Relaxed point defects in AlSb (F-43m)

Each is one defect in a periodic cell, named by the atoms that it adds and removes. Nearby atoms may have rearranged, and its site needn't be the most stable one. Unless it was free, the lattice is the bulk crystal's, which may come from another functional.

One interstitial Al atom (Al65Sb64, charge +3), relaxed in r2SCAN:
129
Lattice="-12.3549 0 12.3549 0 12.3549 12.3549 -12.3549 12.3549 0" pbc="T T T"
Al -3.093 3.079 0.025
Al -0.116 0.114 0.115
Al -6.063 6.06 0.125
Al -9.26 9.271 0.114
Al -3.099 0.006 3.099
Al -6.163 3.076 3.1
Al -0.025 3.079 3.092
Al -3.093 6.146 3.095
Al -9.261 6.183 3.118
Al -12.35 9.273 3.114
Al -6.179 9.264 3.122
Al -9.268 12.354 3.12
Sb -4.645 4.631 4.647
Sb -7.722 7.725 4.646
Sb -10.807 10.811 4.646
Sb -13.903 13.886 4.643
Al -6.094 0.094 6.09
Al -0.123 6.061 6.062
Al -9.268 3.116 6.184
Al -3.1 3.075 6.166
Al -12.352 6.188 6.184
Al -6.183 6.178 6.185
Al -15.424 9.27 6.185
Al -9.266 9.267 6.189
Al -3.119 9.264 6.18
Al -12.355 12.349 6.184
Al -6.183 12.356 6.183
Al -9.273 15.419 6.184
Sb -7.726 4.642 7.727
Sb -10.811 7.726 7.725
Sb -4.643 7.726 7.724
Sb -13.893 10.809 7.729
Sb -7.721 10.813 7.722
Sb -10.809 13.888 7.725
Sb -13.918 16.971 7.747
Sb -16.986 13.904 7.756
Al -9.272 0.114 9.273
Al -12.356 3.118 9.27
Al -6.181 3.116 9.269
Al -15.421 6.181 9.276
Al -9.268 6.188 9.268
Al -3.113 6.182 9.262
Al -18.424 9.265 9.276
Al -12.346 9.267 9.269
Al -6.189 9.266 9.267
Al -0.108 9.271 9.262
Al -9.267 12.344 9.267
Al -15.419 12.352 9.268
Al -3.118 12.354 9.268
Al -12.35 15.419 9.262
Al -6.184 15.419 9.273
Al -9.266 18.426 9.267
Sb -10.811 4.644 10.811
Sb -13.89 7.724 10.813
Sb -7.723 7.723 10.811
Sb -16.969 10.834 10.841
Sb -10.812 10.813 10.812
Sb -4.644 10.81 10.807
Sb -20.055 13.92 10.839
Sb -13.898 13.905 10.818
Sb -7.724 13.888 10.809
Sb -16.988 16.994 10.818
Sb -10.83 16.971 10.832
Sb -13.916 20.059 10.828
Al -9.268 9.266 12.345
Al -12.351 12.354 12.349
Al -9.271 3.116 12.355
Al -12.356 6.176 12.355
Al -6.181 6.185 12.352
Al -15.416 9.262 12.355
Al -3.112 9.272 12.35
Al -6.183 12.348 12.354
Al -18.515 12.375 12.375
Al -9.261 15.418 12.351
Al -15.439 15.453 12.354
Al -12.364 18.525 12.367
Sb -13.898 4.633 13.897
Sb -10.813 7.723 13.888
Sb -16.973 7.751 13.918
Sb -20.048 10.837 13.925
Sb -13.901 10.824 13.899
Sb -7.728 10.809 13.891
Sb -23.138 13.911 13.915
Sb -16.978 13.919 13.907
Sb -10.82 13.905 13.897
Sb -4.643 13.887 13.902
Sb -20.072 16.994 13.901
Sb -13.905 16.995 13.907
Sb -7.749 16.97 13.92
Sb -16.99 20.077 13.898
Sb -10.827 20.059 13.92
Sb -13.915 23.142 13.915
Al -9.276 6.18 15.419
Al -12.356 9.262 15.412
Al -6.184 9.269 15.422
Al -15.443 12.363 15.443
Al -9.269 12.352 15.416
Al -18.533 15.453 15.446
Al -12.352 15.453 15.441
Al -15.442 18.545 15.443
Sb -13.917 7.752 16.973
Sb -16.987 10.827 16.989
Sb -10.843 10.834 16.966
Sb -20.069 13.908 16.99
Sb -13.907 13.92 16.978
Sb -7.76 13.906 16.983
Sb -23.145 16.973 16.976
Sb -16.98 16.994 16.979
Sb -10.818 16.996 16.992
Sb -20.062 20.054 16.97
Sb -13.898 20.079 16.992
Sb -16.99 23.139 16.988
Al -9.277 9.264 18.42
Al -12.374 12.375 18.514
Al -15.446 15.453 18.532
Al -18.521 18.523 18.521
Sb -13.921 10.837 20.05
Sb -16.99 13.907 20.068
Sb -10.84 13.92 20.056
Sb -20.056 16.971 20.056
Sb -13.903 16.996 20.072
Sb -23.192 20.048 20.051
Sb -16.972 20.055 20.063
Sb -20.066 23.179 20.064
Al -21.638 21.612 21.636
Sb -13.914 13.912 23.138
Sb -16.977 16.974 23.146
Sb -20.051 20.05 23.196
Sb -23.19 23.191 23.195

One interstitial Al atom (Al65Sb64, charge +2, atomic moments summing to 0.4 μB), relaxed in r2SCAN:
129
Lattice="-12.3549 0 12.3549 0 12.3549 12.3549 -12.3549 12.3549 0" pbc="T T T"
Al -3.092 3.083 0.018
Al -0.101 0.087 0.102
Al -6.086 6.076 0.099
Al -9.264 9.268 0.089
Al -3.096 0.008 3.096
Al -6.169 3.083 3.096
Al -0.018 3.083 3.093
Al -9.264 6.18 3.112
Al -3.092 6.158 3.093
Al -12.356 9.272 3.112
Al -6.179 9.264 3.11
Al -9.271 12.357 3.111
Sb -4.642 4.634 4.643
Sb -7.722 7.725 4.643
Sb -10.809 10.811 4.644
Sb -13.9 13.892 4.642
Al -6.091 0.084 6.094
Al -0.097 6.076 6.087
Al -9.265 3.107 6.182
Al -3.094 3.083 6.17
Al -12.354 6.181 6.185
Al -6.181 6.179 6.184
Al -15.428 9.272 6.182
Al -9.267 9.266 6.187
Al -3.109 9.264 6.179
Al -12.354 12.352 6.184
Al -6.182 12.353 6.181
Al -9.271 15.425 6.181
Sb -7.725 4.641 7.727
Sb -10.811 7.723 7.724
Sb -4.641 7.726 7.724
Sb -13.892 10.81 7.728
Sb -7.722 10.811 7.722
Sb -16.979 13.911 7.744
Sb -10.808 13.892 7.726
Sb -13.918 16.971 7.744
Al -9.27 0.079 9.271
Al -12.357 3.106 9.273
Al -6.18 3.107 9.267
Al -15.427 6.179 9.273
Al -9.268 6.185 9.268
Al -3.109 6.18 9.265
Al -18.448 9.266 9.272
Al -12.348 9.265 9.268
Al -6.186 9.265 9.267
Al -0.086 9.267 9.265
Al -9.266 12.345 9.267
Al -15.426 12.356 9.266
Al -3.11 12.356 9.27
Al -12.353 15.425 9.264
Al -6.18 15.424 9.27
Al -9.266 18.445 9.268
Sb -10.811 4.641 10.811
Sb -13.892 7.723 10.812
Sb -7.723 7.723 10.812
Sb -16.971 10.828 10.832
Sb -10.812 10.811 10.811
Sb -4.643 10.81 10.809
Sb -20.064 13.916 10.83
Sb -13.898 13.903 10.818
Sb -7.725 13.891 10.809
Sb -16.99 16.992 10.819
Sb -10.827 16.972 10.829
Sb -13.917 20.064 10.828
Al -9.268 9.265 12.347
Al -9.274 3.105 12.357
Al -12.356 6.177 12.355
Al -6.184 6.18 12.355
Al -15.424 9.262 12.356
Al -3.11 9.27 12.356
Al -18.521 12.369 12.368
Al -12.352 12.353 12.352
Al -6.182 12.351 12.354
Al -9.263 15.423 12.354
Al -15.441 15.45 12.356
Al -12.363 18.528 12.366
Sb -13.899 4.634 13.898
Sb -16.975 7.742 13.915
Sb -10.812 7.723 13.892
Sb -20.059 10.832 13.92
Sb -13.9 10.82 13.9
Sb -7.727 10.809 13.892
Sb -23.153 13.912 13.916
Sb -16.982 13.913 13.905
Sb -10.818 13.901 13.899
Sb -4.642 13.892 13.9
Sb -20.076 16.989 13.901
Sb -13.904 16.993 13.906
Sb -7.744 16.971 13.919
Sb -16.994 20.075 13.899
Sb -10.826 20.065 13.921
Sb -13.921 23.149 13.921
Al -9.274 6.178 15.426
Al -12.356 9.262 15.424
Al -6.181 9.271 15.428
Al -15.443 12.36 15.444
Al -9.265 12.354 15.426
Al -18.533 15.449 15.446
Al -12.354 15.45 15.443
Al -15.443 18.542 15.445
Sb -13.914 7.741 16.976
Sb -16.988 10.821 16.988
Sb -10.832 10.828 16.971
Sb -20.07 13.903 16.991
Sb -13.905 13.913 16.982
Sb -7.744 13.91 16.98
Sb -23.151 16.972 16.975
Sb -16.982 16.992 16.982
Sb -10.817 16.992 16.993
Sb -20.065 20.061 16.972
Sb -13.899 20.076 16.995
Sb -16.979 23.15 16.98
Al -9.273 9.264 18.45
Al -12.367 12.369 18.521
Al -15.446 15.449 18.532
Al -18.524 18.527 18.523
Sb -23.212 20.027 20.035
Sb -20.04 23.2 20.041
Sb -13.917 10.831 20.06
Sb -16.989 13.903 20.07
Sb -10.83 13.916 20.064
Sb -20.06 16.973 20.061
Sb -13.901 16.99 20.075
Sb -16.972 20.062 20.064
Al -21.631 21.614 21.631
Sb -13.915 13.911 23.152
Sb -16.976 16.972 23.15
Sb -20.032 20.028 23.215
Sb -23.211 23.205 23.214

Al in place of one Sb atom (Al65Sb63, charge -2), relaxed in r2SCAN:
128
Lattice="-12.3549 0 12.3549 0 12.3549 12.3549 -12.3549 12.3549 0" pbc="T T T"
Al -6.165 3.086 3.087
Al -9.271 6.191 3.085
Al -12.364 9.292 3.097
Al -15.417 12.345 3.098
Sb -4.628 4.641 4.635
Sb -7.723 7.734 4.631
Sb -10.79 10.823 4.619
Sb -13.901 13.923 4.631
Al -12.363 12.348 6.146
Al -9.268 3.086 6.191
Al -12.36 6.176 6.188
Al -6.181 6.182 6.173
Al -9.288 9.279 6.166
Al -15.443 15.43 6.175
Sb -7.719 4.64 7.726
Sb -10.806 7.725 7.719
Sb -4.632 7.727 7.722
Sb -13.897 10.807 7.717
Sb -7.72 10.813 7.711
Sb -16.988 13.896 7.721
Sb -10.814 13.898 7.701
Sb -13.901 16.994 7.716
Al -12.352 3.084 9.307
Al -9.285 6.173 9.271
Al -12.361 9.256 9.264
Al -6.178 9.276 9.268
Al -21.613 12.345 9.295
Al -15.447 12.342 9.262
Al -9.27 12.358 9.252
Al -18.534 15.43 9.267
Al -12.353 15.44 9.253
Al -15.438 18.537 9.27
Sb -10.774 4.62 10.823
Sb -13.892 7.708 10.818
Sb -7.716 7.718 10.805
Sb -16.992 10.805 10.812
Sb -10.809 10.805 10.806
Sb -4.621 10.813 10.811
Sb -20.077 13.922 10.809
Sb -13.904 13.9 10.805
Sb -7.718 13.896 10.806
Sb -16.991 16.995 10.807
Sb -10.814 16.992 10.806
Sb -13.897 20.089 10.812
Al -18.524 6.176 12.349
Al -21.613 9.292 12.346
Al -15.444 9.255 12.349
Al -18.561 12.346 12.346
Al -15.404 3.085 12.356
Al -12.353 6.135 12.356
Al -9.268 9.252 12.356
Al -12.358 12.35 12.351
Al -6.163 12.359 12.359
Al -21.703 15.338 12.439
Al -15.456 15.44 12.357
Al -9.262 15.446 12.35
Al -18.536 18.529 12.372
Al -12.35 18.546 12.359
Al -15.433 21.633 12.377
Al -24.596 12.445 12.471
Sb -13.888 4.621 13.935
Sb -16.991 7.725 13.903
Sb -10.81 7.701 13.898
Sb -20.09 10.822 13.918
Sb -13.902 10.806 13.901
Sb -7.719 10.807 13.896
Al -23.166 13.927 13.898
Sb -17.008 13.897 13.895
Sb -10.811 13.9 13.899
Sb -4.614 13.898 13.904
Sb -20.086 16.978 13.862
Sb -13.903 16.992 13.896
Sb -7.718 16.992 13.902
Sb -16.985 20.079 13.896
Sb -10.811 20.099 13.899
Sb -13.888 23.177 13.88
Al -21.735 12.447 15.328
Al -15.438 6.174 15.424
Al -18.543 9.278 15.422
Al -12.352 9.251 15.44
Al -15.457 12.357 15.439
Al -9.263 12.351 15.446
Al -24.627 15.338 15.359
Al -18.573 15.439 15.441
Al -12.359 15.446 15.448
Al -21.623 18.488 15.441
Al -15.452 18.53 15.45
Al -18.534 21.61 15.447
Sb -13.903 7.717 16.992
Sb -16.998 10.812 16.989
Sb -10.813 10.806 16.99
Sb -20.1 13.863 16.963
Sb -13.903 13.895 16.992
Sb -7.718 13.9 16.992
Sb -23.202 16.976 16.976
Sb -16.997 16.974 16.98
Sb -10.808 16.992 16.992
Sb -20.085 20.062 16.979
Sb -13.898 20.071 16.987
Sb -16.989 23.158 16.985
Al -15.44 9.275 18.531
Al -18.544 12.38 18.52
Al -12.35 12.357 18.546
Al -21.623 15.44 18.49
Al -15.449 15.444 18.538
Al -24.691 18.528 18.527
Al -18.537 18.521 18.527
Al -21.617 21.609 18.531
Al -15.446 21.611 18.534
Al -18.53 24.697 18.536
Sb -13.898 10.812 20.088
Sb -16.986 13.89 20.078
Sb -10.806 13.897 20.097
Sb -20.084 16.974 20.066
Sb -13.891 16.974 20.086
Sb -23.169 20.079 20.078
Sb -16.989 20.06 20.076
Sb -20.081 23.158 20.078
Al -15.429 12.38 21.635
Al -18.527 15.444 21.614
Al -21.616 18.529 21.611
Al -15.44 18.52 21.625
Al -24.687 21.632 21.632
Al -18.532 21.61 21.619
Sb -13.874 13.863 23.191
Sb -16.98 16.973 23.172
Sb -20.08 20.07 23.166
Sb -23.186 23.177 23.178
